Relaxed crystal structures

Ba2Gd2Cu2Ti2O11 (Pmc21), relaxed in r2SCAN+U:
{"group": "Pmc2_1", "cell": {"a": 15.912, "b": 5.473, "c": 5.51}, "sites": [["Gd", "2a", 0, 0.7456, 0.04], ["Gd", "2b", 0.5, 0.7495, 0.9904], ["Ba", "4c", 0.2696, 0.7565, 0.9926], ["Ti", "4c", 0.1252, 0.7577, 0.5021], ["Cu", "4c", 0.396, 0.7485, 0.4907], ["O", "2a", 0, 0.8302, 0.4591], ["O", "4c", 0.0974, 0.4606, 0.2685], ["O", "4c", 0.1287, 0.0502, 0.6832], ["O", "4c", 0.2403, 0.7203, 0.4922], ["O", "4c", 0.409, 0.5007, 0.2399], ["O", "4c", 0.4072, 0, 0.7407]]}

La2Gd2Cu2TiO10 (P21/c), relaxed in r2SCAN+U:
{"group": "P2_1/c", "cell": {"a": 14.379, "b": 5.481, "c": 5.502, "beta": 98.98}, "sites": [["Ti", "2a", 0, 0, 0], ["La", "4e", 0.1561, 0.993, 0.5335], ["Cu", "4e", 0.2865, 1.0014, 0.1163], ["Gd", "4e", 0.4178, 0.0183, 0.7149], ["O", "4e", 0.0286, 0.7782, 0.7332], ["O", "4e", 0.1307, 0.0819, 0.0679], ["O", "4e", 0.3022, 0.2117, 0.4105], ["O", "4e", 0.2726, 0.7121, 0.3221], ["O", "4e", 0.509, 0.2513, 0.4992]]}

Sm2Gd2Cu2TiO10 (P21/c), relaxed in r2SCAN+U:
{"group": "P2_1/c", "cell": {"a": 14.217, "b": 5.403, "c": 5.52, "beta": 98.46}, "sites": [["Ti", "2a", 0, 0, 0], ["Sm", "4e", 0.1558, 0.9824, 0.5036], ["Cu", "4e", 0.2811, 0.0045, 0.1032], ["Gd", "4e", 0.4169, 0.0212, 0.7161], ["O", "4e", 0.0399, 0.7852, 0.7318], ["O", "4e", 0.1267, 0.1121, 0.0818], ["O", "4e", 0.3019, 0.2019, 0.409], ["O", "4e", 0.2642, 0.7077, 0.3043], ["O", "4e", 0.511, 0.2515, 0.5005]]}

SrLaGd2Cu2TaO10 (P-1), relaxed in r2SCAN+U:
{"group": "P-1", "cell": {"a": 14.785, "b": 5.488, "c": 5.486, "alpha": 89.98, "beta": 101.59, "gamma": 89.63}, "sites": [["Ta", "1a", 0, 0, 0], ["Ta", "1g", 0, 0.5, 0.5], ["La", "2i", 0.1761, 1.0024, 0.5906], ["Sr", "2i", 0.1664, 0.4966, 0.0927], ["Cu", "2i", 0.2928, -0.0023, 0.1528], ["Cu", "2i", 0.2929, 0.4992, 0.6523], ["Gd", "2i", 0.4199, 0.0091, 0.7056], ["Gd", "2i", 0.4173, 0.4937, 0.2071], ["O", "2i", 0.0275, 0.8047, 0.7097], ["O", "2i", 0.0037, 0.6936, 0.196], ["O", "2i", 0.1324, 0.0368, 0.1187], ["O", "2i", 0.1324, 0.4413, 0.5451], ["O", "2i", 0.3034, 0.2675, 0.3892], ["O", "2i", 0.2955, 0.2208, 0.8778], ["O", "2i", 0.2898, 0.7755, 0.4293], ["O", "2i", 0.2846, 0.7293, 0.9177], ["O", "2i", 0.5047, 0.2507, 0.5077], ["O", "2i", 0.5022, 0.2519, 1.0061]]}

La4Gd4Cu4ZrTiO20 (P-1), relaxed in r2SCAN+U:
{"group": "P-1", "cell": {"a": 14.562, "b": 5.503, "c": 5.547, "alpha": 90.01, "beta": 98.88, "gamma": 89.9}, "sites": [["Ti", "1a", 0, 0, 0], ["Zr", "1g", 0, 0.5, 0.5], ["La", "2i", 0.1616, 0.992, 0.5272], ["La", "2i", 0.1622, 0.5096, 0.0313], ["Cu", "2i", 0.289, 0.0031, 0.1145], ["Cu", "2i", 0.2891, 0.4985, 0.6155], ["Gd", "2i", 0.4195, 0.0196, 0.7157], ["Gd", "2i", 0.4197, 0.4806, 0.2158], ["O", "2i", 0.0352, 0.7986, 0.7318], ["O", "2i", 0.0348, 0.7191, 0.2191], ["O", "2i", 0.1294, 0.0972, 0.0786], ["O", "2i", 0.138, 0.4091, 0.5791], ["O", "2i", 0.3059, 0.2128, 0.4087], ["O", "2i", 0.3065, 0.288, 0.9112], ["O", "2i", 0.2755, 0.7138, 0.3209], ["O", "2i", 0.2756, 0.7895, 0.8213], ["O", "2i", 0.5094, 0.2513, 0.4996], ["O", "2i", 0.5096, 0.2483, 0.9996]]}

La2Gd2Cu2MnO10 (P21/c), relaxed in r2SCAN+U:
{"group": "P2_1/c", "cell": {"a": 14.298, "b": 5.446, "c": 5.442, "beta": 99.15}, "sites": [["Mn", "2a", 0, 0, 0], ["La", "4e", 0.1523, 0.9942, 0.5441], ["Cu", "4e", 0.2854, 1.0006, 0.1215], ["Gd", "4e", 0.4163, 0.015, 0.7137], ["O", "4e", 0.0271, 0.7625, 0.7487], ["O", "4e", 0.1286, 0.0693, 0.0595], ["O", "4e", 0.2978, 0.2121, 0.4135], ["O", "4e", 0.273, 0.7128, 0.3284], ["O", "4e", 0.5073, 0.2511, 0.4978]]}

Sm2Gd2Cu2TiO10 (P21), relaxed in r2SCAN+U:
{"group": "P2_1", "cell": {"a": 14.217, "b": 5.409, "c": 5.525, "beta": 98.53}, "sites": [["Ti", "2a", -0.0025, 0.0177, 0.7516], ["Sm", "2a", 0.1563, 0.9843, 0.2533], ["Sm", "2a", 0.8441, 0.0186, 0.2471], ["Cu", "2a", 0.2811, 0.0046, 0.8527], ["Cu", "2a", 0.7189, 0.9955, 0.6472], ["Gd", "2a", 0.417, 0.0212, 0.466], ["Gd", "2a", 0.5831, 0.979, 0.0341], ["O", "2a", 0.0403, 0.7837, 0.4786], ["O", "2a", 0.9591, 0.2114, 0.0162], ["O", "2a", 0.1266, 0.1105, 0.8314], ["O", "2a", 0.8737, 0.8845, 0.6658], ["O", "2a", 0.3019, 0.2022, 0.1586], ["O", "2a", 0.6981, 0.7979, 0.3415], ["O", "2a", 0.2648, 0.7074, 0.054], ["O", "2a", 0.7356, 0.292, 0.4461], ["O", "2a", 0.511, 0.2515, 0.2505], ["O", "2a", 0.4891, 0.7485, 0.2496]]}

LaPrGd2Cu2TiO10 (P21), relaxed in r2SCAN+U:
{"group": "P2_1", "cell": {"a": 14.349, "b": 5.472, "c": 5.506, "beta": 98.91}, "sites": [["Ti", "2a", 0.0001, -0.0006, 0.7508], ["La", "2a", 0.1559, 0.9926, 0.2801], ["Pr", "2a", 0.8439, 0.0115, 0.2253], ["Cu", "2a", 0.2858, 0.0018, 0.8652], ["Cu", "2a", 0.7141, 0.9979, 0.6361], ["Gd", "2a", 0.418, 0.019, 0.4653], ["Gd", "2a", 0.5825, 0.9811, 0.0352], ["O", "2a", 0.0308, 0.7748, 0.4867], ["O", "2a", 0.9694, 0.2186, 0.0181], ["O", "2a", 0.1298, 0.0889, 0.8183], ["O", "2a", 0.8694, 0.9162, 0.6789], ["O", "2a", 0.3028, 0.2103, 0.1606], ["O", "2a", 0.6981, 0.7888, 0.3401], ["O", "2a", 0.2712, 0.7115, 0.0694], ["O", "2a", 0.7291, 0.2861, 0.4283], ["O", "2a", 0.5094, 0.2513, 0.2494], ["O", "2a", 0.4906, 0.7486, 0.2505]]}

LaSmGd2Cu2TiO10 (P21), relaxed in r2SCAN+U:
{"group": "P2_1", "cell": {"a": 14.287, "b": 5.448, "c": 5.524, "beta": 98.81}, "sites": [["Ti", "2a", 1.002, -0.0154, 0.7493], ["La", "2a", 0.155, 0.9894, 0.2713], ["Sm", "2a", 0.8429, 0.0144, 0.2393], ["Cu", "2a", 0.2836, 0.0019, 0.8601], ["Cu", "2a", 0.7162, 0.996, 0.6425], ["Gd", "2a", 0.418, 0.02, 0.4662], ["Gd", "2a", 0.583, 0.9798, 0.0357], ["O", "2a", 0.0354, 0.7776, 0.4909], ["O", "2a", 0.9648, 0.213, 0.0261], ["O", "2a", 0.1271, 0.111, 0.8219], ["O", "2a", 0.8706, 0.9144, 0.6704], ["O", "2a", 0.3037, 0.2058, 0.1595], ["O", "2a", 0.6992, 0.7916, 0.3414], ["O", "2a", 0.2673, 0.7062, 0.0582], ["O", "2a", 0.7308, 0.2862, 0.4336], ["O", "2a", 0.5101, 0.2514, 0.2497], ["O", "2a", 0.4897, 0.7485, 0.2498]]}

LaGd2AcCu2TiO10 (P21), relaxed in r2SCAN+U:
{"group": "P2_1", "cell": {"a": 14.456, "b": 5.507, "c": 5.512, "beta": 99.38}, "sites": [["Ti", "2a", 0.0004, 0.9914, 0.7486], ["Ac", "2a", 0.1551, 0.9938, 0.297], ["La", "2a", 0.8416, 0.0026, 0.2078], ["Cu", "2a", 0.2895, -0.0013, 0.8741], ["Cu", "2a", 0.7105, 0.998, 0.6272], ["Gd", "2a", 0.4187, 0.0162, 0.4652], ["Gd", "2a", 0.5822, 0.9857, 0.0375], ["O", "2a", 0.0221, 0.777, 0.4863], ["O", "2a", 0.9759, 0.2214, 0.0229], ["O", "2a", 0.1315, 0.0783, 0.8111], ["O", "2a", 0.8676, 0.9456, 0.6799], ["O", "2a", 0.302, 0.2155, 0.1612], ["O", "2a", 0.6993, 0.7819, 0.3386], ["O", "2a", 0.2757, 0.7117, 0.0794], ["O", "2a", 0.7202, 0.2799, 0.4121], ["O", "2a", 0.5068, 0.2522, 0.2475], ["O", "2a", 0.4922, 0.7498, 0.2515]]}

La2Gd2Cu2ZrTiO12 (P21), relaxed in r2SCAN+U:
{"group": "P2_1", "cell": {"a": 16.812, "b": 5.421, "c": 5.488, "beta": 88.83}, "sites": [["Ti", "2a", -0.0002, -0.0011, 0.7506], ["Zr", "2a", 0.508, 0.0357, 0.7073], ["La", "2a", 0.1325, 0.9903, 0.2098], ["La", "2a", 0.8677, 0.0082, 0.2918], ["Cu", "2a", 0.2436, 0.0007, 0.7379], ["Cu", "2a", 0.7518, 1.0023, 0.7617], ["Gd", "2a", 0.3533, 0.0148, 0.2774], ["Gd", "2a", 0.6452, 0.974, 0.213], ["O", "2a", 0.024, 0.7826, 0.466], ["O", "2a", 0.9763, 0.2174, 0.0339], ["O", "2a", 0.1111, 0.0808, 0.7596], ["O", "2a", 0.889, 0.9188, 0.7426], ["O", "2a", 0.261, 0.2069, 0.0277], ["O", "2a", 0.7414, 0.7902, 0.4705], ["O", "2a", 0.229, 0.7103, 0.9447], ["O", "2a", 0.7676, 0.2932, 0.5529], ["O", "2a", 0.4433, 0.1922, -0.0041], ["O", "2a", 0.5707, 0.763, 0.4897], ["O", "2a", 0.3873, 0.6459, 0.1363], ["O", "2a", 0.5766, 0.2724, 0.4207]]}

LaGdCuTiO6 (P21), relaxed in r2SCAN+U:
{"group": "P2_1", "cell": {"a": 8.151, "b": 5.373, "c": 5.521, "beta": 90.02}, "sites": [["Ti", "2a", 0.0031, 0.985, 0.7496], ["Cu", "2a", 0.5, 0.9899, 0.7527], ["La", "2a", 0.2721, 0.9814, 0.2067], ["Gd", "2a", 0.7318, 0.0152, 0.3083], ["O", "2a", 0.063, 0.7805, 0.4734], ["O", "2a", 0.9365, 0.2055, 0.0445], ["O", "2a", 0.2202, 0.1162, 0.7761], ["O", "2a", 0.7766, 0.9078, 0.7168], ["O", "2a", 0.546, 0.1918, 0.0492], ["O", "2a", 0.4654, 0.7794, 0.4614]]}

LaGdCuTiO6 (P21), relaxed in HSE06:
{"group": "P2_1", "cell": {"a": 8.139, "b": 5.364, "c": 5.535, "beta": 90.18}, "sites": [["Ti", "2a", 0.0052, 0.977, 0.7474], ["Cu", "2a", 0.5004, 0.9903, 0.7522], ["La", "2a", 0.2713, 0.9794, 0.2028], ["Gd", "2a", 0.731, 0.0152, 0.3099], ["O", "2a", 0.0653, 0.7833, 0.4745], ["O", "2a", 0.9348, 0.2087, 0.0457], ["O", "2a", 0.2174, 0.1193, 0.7797], ["O", "2a", 0.7794, 0.9057, 0.7154], ["O", "2a", 0.5458, 0.1924, 0.0499], ["O", "2a", 0.4645, 0.7813, 0.4596]]}

LaGdCuTiO6 (P-1), relaxed in r2SCAN+U:
{"group": "P-1", "cell": {"a": 5.493, "b": 5.782, "c": 7.594, "alpha": 90.68, "beta": 90.28, "gamma": 86.77}, "sites": [["Gd", "2i", 0.9803, 0.0641, 0.251], ["La", "2i", 0.5042, 0.5607, 0.2503], ["Cu", "1c", 0, 0.5, 0], ["Cu", "1f", 0.5, 0, 0.5], ["Ti", "1d", 0.5, 0, 0], ["Ti", "1g", 0, 0.5, 0.5], ["O", "2i", 0.0804, 0.4603, 0.2495], ["O", "2i", 0.3952, 0.9765, 0.249], ["O", "2i", 0.6793, 0.2715, 0.0541], ["O", "2i", 0.8121, 0.8022, 0.4514], ["O", "2i", 0.1993, 0.1901, 0.9486], ["O", "2i", 0.2803, 0.6771, 0.543]]}

LaGdCuTiO6 (Pc), relaxed in r2SCAN+U:
{"group": "Pc", "cell": {"a": 8.177, "b": 5.368, "c": 5.502, "beta": 89.74}, "sites": [["Ti", "2a", 0, 0.7442, 0.018], ["Cu", "2a", 0.5165, 0.7481, 0.012], ["La", "2a", 0.2778, 0.7358, 0.4666], ["Gd", "2a", 0.7375, 0.7693, 0.5673], ["O", "2a", 0.0616, 0.5343, 0.7199], ["O", "2a", 0.9356, 0.9597, 0.2911], ["O", "2a", 0.2273, 0.8406, 0.0207], ["O", "2a", 0.7836, 0.6325, 0.9665], ["O", "2a", 0.5565, 0.9561, 0.3051], ["O", "2a", 0.4765, 0.5474, 0.7133]]}

LaGdCuTiO6 (P1), relaxed in r2SCAN+U:
{"group": "P1", "cell": {"a": 8.17, "b": 5.375, "c": 5.499, "alpha": 90.39, "beta": 89.77, "gamma": 90.41}, "sites": [["Ti", "1a", 0.998, 0.018, 0.004], ["Ti", "1a", 0.0018, 0.5157, 0.5005], ["Cu", "1a", 0.4996, 0.009, 0.0071], ["Cu", "1a", 0.4995, 0.5091, 0.5073], ["La", "1a", 0.2675, 0.9984, 0.4608], ["La", "1a", 0.7317, 0.0213, 0.553], ["Gd", "1a", 0.2719, 0.5297, 0.9532], ["Gd", "1a", 0.7255, 0.4907, 0.0602], ["O", "1a", 0.0537, 0.7974, 0.7211], ["O", "1a", 0.9468, 0.2183, 0.2957], ["O", "1a", 0.0688, 0.7162, 0.2196], ["O", "1a", 0.9307, 0.296, 0.8004], ["O", "1a", 0.222, 0.1222, 0.0235], ["O", "1a", 0.7775, 0.8942, 0.9932], ["O", "1a", 0.2227, 0.4176, 0.5489], ["O", "1a", 0.7769, 0.5976, 0.4697], ["O", "1a", 0.5416, 0.2188, 0.2971], ["O", "1a", 0.4575, 0.7992, 0.7175], ["O", "1a", 0.5384, 0.3076, 0.8057], ["O", "1a", 0.461, 0.7097, 0.2083]]}

LaGdCuTiO6 (P21/m), relaxed in r2SCAN+U:
{"group": "P2_1/m", "cell": {"a": 5.435, "b": 7.583, "c": 5.904, "beta": 94.7}, "sites": [["La", "2e", 0.4755, 0.25, 0.9416], ["Gd", "2e", 0.006, 0.25, 0.4166], ["Cu", "2a", 0, 0, 0], ["Ti", "2d", 0.5, 0, 0.5], ["O", "2e", 0.6038, 0.25, 0.5227], ["O", "2e", 0.9103, 0.25, 0.0333], ["O", "4f", 0.2157, 0.052, 0.6629], ["O", "4f", 0.3053, 0.0461, 0.2071]]}
